Relaxed structures from a DFT study of a free-standing 1.78 nm thick (11-20) film of Os (P63/mmc); 13 atomic layers

They can include metastable forms, forms that only their symmetry keeps from distorting, and reference structures, such as a clean host or a free molecule. Many lattices were held, and may come from another functional.

A film (26 Os atoms), relaxed in PBEsol:
26
Lattice="4.3192 0 0 0 4.7467 0 0 0 31.4" pbc="T T F"
Os 1.08 0.683 7.639
Os 3.239 4.064 7.639
Os 3.239 1.658 8.88
Os 1.08 3.089 8.88
Os 1.08 0.785 10.245
Os 3.239 3.962 10.245
Os 3.239 1.588 11.613
Os 1.08 3.159 11.613
Os 1.08 0.789 12.975
Os 3.239 3.957 12.975
Os 3.239 1.58 14.34
Os 1.08 3.167 14.34
Os 1.08 0.786 15.7
Os 3.239 3.96 15.7
Os 3.239 1.58 17.06
Os 1.08 3.167 17.06
Os 1.08 0.789 18.425
Os 3.239 3.957 18.425
Os 3.239 1.588 19.787
Os 1.08 3.159 19.787
Os 1.08 0.785 21.155
Os 3.239 3.962 21.155
Os 3.239 1.658 22.52
Os 1.08 3.089 22.52
Os 1.08 0.683 23.761
Os 3.239 4.064 23.761

A film (26 Os atoms), relaxed in r2SCAN:
26
Lattice="4.3192 0 0 0 4.7467 0 0 0 31.4" pbc="T T F"
Os 1.08 0.659 7.598
Os 3.239 4.088 7.598
Os 3.239 1.666 8.839
Os 1.08 3.08 8.839
Os 1.08 0.784 10.22
Os 3.239 3.963 10.22
Os 3.239 1.589 11.589
Os 1.08 3.157 11.589
Os 1.08 0.789 12.959
Os 3.239 3.957 12.959
Os 3.239 1.58 14.331
Os 1.08 3.167 14.331
Os 1.08 0.784 15.7
Os 3.239 3.963 15.7
Os 3.239 1.58 17.069
Os 1.08 3.167 17.069
Os 1.08 0.789 18.441
Os 3.239 3.957 18.441
Os 3.239 1.589 19.811
Os 1.08 3.157 19.811
Os 1.08 0.784 21.18
Os 3.239 3.963 21.18
Os 3.239 1.666 22.561
Os 1.08 3.08 22.561
Os 1.08 0.659 23.802
Os 3.239 4.088 23.802

A film (26 Os atoms, net moment 2.6 μB), relaxed in r2SCAN:
26
Lattice="4.3192 0 0 0 4.7467 0 0 0 31.4" pbc="T T F"
Os 1.08 0.692 7.594
Os 3.239 4.055 7.594
Os 3.239 1.657 8.841
Os 1.08 3.09 8.841
Os 1.08 0.789 10.216
Os 3.239 3.958 10.216
Os 3.239 1.589 11.591
Os 1.08 3.158 11.591
Os 1.08 0.789 12.959
Os 3.239 3.958 12.959
Os 3.239 1.579 14.331
Os 1.08 3.167 14.331
Os 1.08 0.784 15.7
Os 3.239 3.962 15.7
Os 3.239 1.579 17.069
Os 1.08 3.167 17.069
Os 1.08 0.789 18.441
Os 3.239 3.958 18.441
Os 3.239 1.589 19.809
Os 1.08 3.158 19.809
Os 1.08 0.789 21.184
Os 3.239 3.958 21.184
Os 3.239 1.657 22.559
Os 1.08 3.09 22.559
Os 1.08 0.692 23.806
Os 3.239 4.055 23.806
